Relaxed crystal structures

KSnPS4 (P21), relaxed in r2SCAN:
{"group": "P2_1", "cell": {"a": 6.35, "b": 6.81, "c": 9.014, "beta": 109.54}, "sites": [["K", "2a", 0.3181, 0.25, 0.086], ["Sn", "2a", 0.2289, 0.3282, 0.5446], ["P", "2a", 0.1835, 0.7368, 0.291], ["S", "2a", -0.0154, -0.0204, 0.2505], ["S", "2a", -0.0038, 0.4943, 0.2196], ["S", "2a", 0.4179, 0.7744, 0.1823], ["S", "2a", 0.3546, 0.7071, 0.5327]]}

ZnAl3SnP5 (P1), relaxed in r2SCAN:
{"group": "P1", "cell": {"a": 6.791, "b": 6.793, "c": 5.546, "alpha": 114.1, "beta": 114.08, "gamma": 80.42}, "sites": [["Zn", "1a", 0.7969, 0.5973, 0.2042], ["Al", "1a", 0.2077, 0.4034, 0.8157], ["Al", "1a", 0.4041, 0.7933, 0.6033], ["Al", "1a", 0.6012, 0.205, 0.4006], ["Sn", "1a", 0, 0, 0], ["P", "1a", 0.1061, 0.6846, 0.6385], ["P", "1a", 0.3158, 0.1032, 0.4757], ["P", "1a", 0.5012, 0.5006, 0.2573], ["P", "1a", 0.6889, 0.8961, 0.0578], ["P", "1a", 0.8975, 0.314, 0.8448]]}

MgGa3SnP5 (P1), relaxed in r2SCAN:
{"group": "P1", "cell": {"a": 6.877, "b": 6.853, "c": 5.62, "alpha": 114.24, "beta": 114.14, "gamma": 80.45}, "sites": [["Mg", "1a", 0.7969, 0.5973, 0.2042], ["Ga", "1a", 0.2113, 0.4001, 0.8173], ["Ga", "1a", 0.4008, 0.7971, 0.6045], ["Ga", "1a", 0.5973, 0.2026, 0.3965], ["Sn", "1a", 0.0035, 0.004, 0.0036], ["P", "1a", 0.1182, 0.6882, 0.6599], ["P", "1a", 0.3163, 0.1036, 0.4761], ["P", "1a", 0.4896, 0.4984, 0.2636], ["P", "1a", 0.686, 0.9081, 0.0485], ["P", "1a", 0.9006, 0.3026, 0.8261]]}

Li2Mg3SnP4 (I-42m), no spin, relaxed in r2SCAN:
{"group": "I-42m", "cell": {"a": 5.938, "c": 11.937}, "sites": [["Sn", "2a", 0, 0, 0], ["Mg", "2b", 0, 0, 0.5], ["Mg", "4d", 0, 0.5, 0.25], ["Li", "4c", 0, 0.5, 0], ["P", "8i", 0.247, 0.247, 0.1223]]}

MgGa3SnP5 (P1), relaxed in r2SCAN:
{"group": "P1", "cell": {"a": 10.478, "b": 6.85, "c": 6.498, "alpha": 90, "beta": 90.02, "gamma": 109}, "sites": [["Sn", "1a", 0, 0, 0], ["Ga", "1a", 0.4075, 0.1983, -0.0075], ["Ga", "1a", 0.7902, 0.3814, 0.0043], ["Mg", "1a", 0.1982, 0.5967, -0.0027], ["Ga", "1a", 0.6029, 0.7991, -0.0016], ["Ga", "1a", -0.0072, 0.3257, 0.4997], ["Sn", "1a", 0.3959, 0.5292, 0.4998], ["Mg", "1a", 0.8011, 0.7218, 0.4958], ["Ga", "1a", 0.2056, 0.9385, 0.4996], ["Ga", "1a", 0.6022, 0.1275, 0.4979], ["P", "1a", 0.0121, 0.0088, 0.3871], ["P", "1a", 0.4045, 0.1859, 0.3637], ["P", "1a", 0.7966, 0.3742, 0.3667], ["P", "1a", 0.1858, 0.6003, 0.3858], ["P", "1a", 0.5979, 0.806, 0.3639], ["P", "1a", 0.9857, 0.3337, 0.864], ["P", "1a", 0.4108, 0.5288, 0.8873], ["P", "1a", 0.7928, 0.7128, 0.8855], ["P", "1a", 0.2117, 0.9482, 0.8638], ["P", "1a", 0.5982, 0.1219, 0.8669]]}

MgGa3SnP5 (C2221), relaxed in r2SCAN:
{"group": "C222_1", "cell": {"a": 28.165, "b": 5.604, "c": 5.578}, "sites": [["Sn", "4a", 0.054, 0, 0], ["Mg", "4a", 0.4463, 0, 0], ["Ga", "4a", 0.249, 0, 0], ["Ga", "4a", 0.6558, 0, 0], ["Ga", "4a", 0.8452, 0, 0], ["P", "4b", 0, 0.2532, 0.25], ["P", "8c", 0.1083, 0.2549, 0.7494], ["P", "8c", 0.2027, 0.2521, 0.2539]]}
